Relaxed surfaces of Ti9C6O6Ba (C2/m)

Miller indices refer to the conventional cell with roughly a = 5.2 Å, b = 9.1 Å, c = 11.5 Å, beta = 98.7°. A slab's termination, or an adsorbate's site, needn't be the most stable one. Unless it was free, the lattice is the bulk crystal's, which may come from another functional.

A (001) slab (2 Ba, 12 C, 12 O and 18 Ti atoms), relaxed in r2SCAN:
44
Lattice="5.2225 0 0 0.0002 9.0457 0 0 0 27.1284" pbc="T T F"
Ba 4.361 7.55 8.232
O 0.868 1.486 10.039
O 3.486 3.015 10.032
O 0.871 4.544 10.036
O 3.504 6.077 9.964
O 0.85 7.542 9.956
O 3.502 9.006 9.969
Ti 2.595 1.527 11.017
Ti 0.002 3.015 10.98
Ti 2.604 4.504 11.002
Ti 0.004 0.036 11.125
Ti 0.013 6.001 11.114
Ti 2.583 7.543 11.132
C 1.745 0.005 12.304
C 4.353 1.512 12.289
C 1.749 3.016 12.262
C 4.35 4.521 12.276
C 1.743 6.03 12.291
C 4.346 7.54 12.314
Ti 3.495 3.011 13.538
Ti 0.889 4.514 13.541
Ti 3.47 0.006 13.59
Ti 0.871 1.509 13.564
Ti 3.482 6.031 13.564
Ti 0.853 7.549 13.588
C 2.612 1.505 14.839
C 5.22 3.013 14.824
C 2.618 4.523 14.815
C 0 6.033 14.837
C 5.216 0.001 14.866
C 2.614 7.541 14.852
Ti 1.738 2.982 16.004
Ti 4.382 4.52 15.996
Ti 1.73 6.062 16.015
Ti 1.74 0.002 16.149
Ti 4.369 1.49 16.111
Ti 4.361 7.559 16.126
O 3.479 0.003 17.096
O 0.874 1.531 17.089
O 0.872 7.519 17.093
O 3.462 3.057 17.159
O 0.892 4.521 17.172
O 3.461 5.986 17.164
Ba 2.604 4.513 18.897

A (001) slab with Ba beyond the crystal's formula (2 Ba, 6 C, 6 O and 9 Ti atoms), relaxed in r2SCAN:
23
Lattice="5.2225 0 0 2.6112 4.5228 0 0 0 27.1284" pbc="T T F"
Ba 3.482 3.015 8.137
O 4.337 1.534 9.953
O 1.771 3.016 9.953
O 4.336 4.497 9.953
Ti 5.214 0.015 11.099
Ti 2.602 1.495 11.101
Ti 5.238 3.016 11.101
C 3.481 0.001 12.285
C 6.093 1.509 12.285
C 3.481 3.016 12.286
Ti 4.351 1.509 13.564
Ti 1.745 3.019 13.564
Ti 4.346 4.521 13.564
C 5.222 0.001 14.843
C 2.61 1.508 14.844
C 5.222 3.016 14.844
Ti 3.465 0.001 16.027
Ti 6.1 1.523 16.027
Ti 3.489 3.002 16.029
O 1.709 0.001 17.175
O 4.366 1.483 17.175
O 6.978 3.043 17.175
Ba 5.221 0.002 18.991
